Orthorhombic Rb8Na4BiAs3 from first principles

This crystal was derived from K2NaBi (P63/mmc; itself a constructed crystal) by replacing K by Rb, then replacing 75% of the Bi by As in an ordered pattern.

Method
Structure relaxed by PBEsol in our DFT code. Also run on that structure: the hybrid HSE06 (VASP). Relaxed separately: the machine-learned potential MACE-MPA-0 and r2SCAN (our DFT code).

Computing times, on virtual CPUs of a shared AMD EPYC server
Method | k-points | One run
PBEsol (our DFT code) | 4×4×4 | 1.9 min on 1 CPU
r2SCAN (our DFT code) | 4×4×4 | 98 s on 2 CPUs
HLE17 (VASP) | 4×4×4 | not given
HSEsol (VASP) | 2×2×2 | not given
HSE06 (VASP) | 2×2×2 | not given
MACE-MPA-0 | n/a | under 1 s on 1 CPU
One run is the wall time to compute the 16-atom cell from scratch, at fixed geometry with those k-points, plus any analysis of its bands, orbitals and charges, which differs between methods.

Spin-orbit coupling is left out of the properties listed below, though the crystal holds Bi.

Properties
Property | PBEsol | HSE06 | MACE-MPA-0 | r2SCAN
Band gap (eV) | 0.00 | 0.53 | n/a | 0.35
Formation energy (eV/atom) | −0.335 | n/a | −0.331 | −0.473
Volume per atom (Å³) | 36.91 | n/a | 39.76 | 37.82
Bulk modulus (GPa) | 14 | n/a | 10 | 14
Harmonic-mean electron mass (m_e) | n/a | n/a | n/a | 0.124
Shear modulus (GPa) | 8 | n/a | 6 | 9
Debye temperature from elasticity (K) | 154 | n/a | 137 | 158

It has no band gap in PBEsol.

Stability
At 0 K, PBEsol finds no imaginary vibration at the zone centre. Its PBEsol energy of mixing from Rb2NaBi and Rb2NaAs in the P63/mmc structure is +7 meV/atom.

Structure
The crystal is orthorhombic, Imm2 (No. 44), with a = 5.495 Å, b = 22.599 Å, c = 9.510 Å. Its sites are Na 4d (0, 0.2499, 0.000), 2a (0, 0, 0.015), 2b (1/2, 0, 0.489); Rb 4d (0, 0.4165, 0.675), 4d (0, 0.0840, 0.658), 4d (0, 0.1698, 0.331), 4d (0, 0.3286, 0.335); As 4d (0, 0.2509, 0.666), 2a (0, 0, 0.334); Bi 2b (0, 1/2, 0.334).